Relaxed surfaces of PtFeNi (Imm2)

Miller indices refer to the conventional cell with roughly a = 2.7 Å, b = 3.6 Å, c = 7.9 Å. A slab's termination, or an adsorbate's site, needn't be the most stable one. Unless it was free, the lattice is the bulk crystal's, which may come from another functional.

A (110) slab (5 Fe, 5 Ni and 5 Pt atoms, net moment 21 μB), relaxed in r2SCAN:
15
Lattice="4.4281 0 0 -2.214 4.049 0 0 0 22.7868" pbc="T T F"
Pt 0.01 0.004 7.135
Fe 0.009 2.659 7.095
Ni 2.183 1.424 7.215
Ni 0.539 1.426 9.231
Fe 2.773 2.635 9.244
Pt 0.535 4.037 9.253
Pt 1.123 0.005 11.393
Ni 3.337 1.412 11.393
Fe 1.123 2.636 11.393
Fe -0.528 2.635 13.542
Pt 1.71 4.037 13.534
Ni 1.706 1.426 13.556
Ni 0.062 1.424 15.572
Pt 2.236 0.004 15.651
Fe 2.236 2.659 15.692

A (013) slab (5 Fe, 5 Ni and 5 Pt atoms, net moment 21.6 μB), relaxed in r2SCAN with the first 3 atoms held:
15
Lattice="2.7052 0 0 1.3526 6.6367 0 0 0 22.8749" pbc="T T F"
Pt 1.353 1.693 11.437
Fe 2.705 3.943 11.388
Ni 1.353 6.079 11.487
Pt 2.705 2.652 7.125
Ni 1.353 0.433 7.183
Fe 1.353 4.901 7.245
Fe 2.705 1.159 9.241
Ni 1.353 3.281 9.301
Pt 2.705 5.554 9.327
Fe 1.353 0.121 13.537
Ni 2.705 2.241 13.629
Pt 1.353 4.509 13.587
Fe 1.353 2.923 15.603
Pt 2.705 0.655 15.708
Ni 2.705 5.063 15.736

A (011) slab (4 Fe, 4 Ni and 4 Pt atoms, net moment 17.1 μB), relaxed in r2SCAN with the first 4 atoms held:
12
Lattice="2.7052 0 0 1.3526 4.4122 0 0 0 25.9661" pbc="T T F"
Pt 2.705 2.781 11.374
Fe 2.705 0.361 12.422
Ni 1.353 2.18 13.544
Pt 2.705 4.173 14.592
Ni 2.705 3.804 7.356
Pt 2.705 1.395 8.02
Fe 1.353 3.344 9.254
Ni 1.353 0.796 10.259
Fe 2.705 1.755 15.675
Ni 1.353 3.634 16.746
Pt 1.353 1.182 17.91
Fe 2.705 3.205 18.674
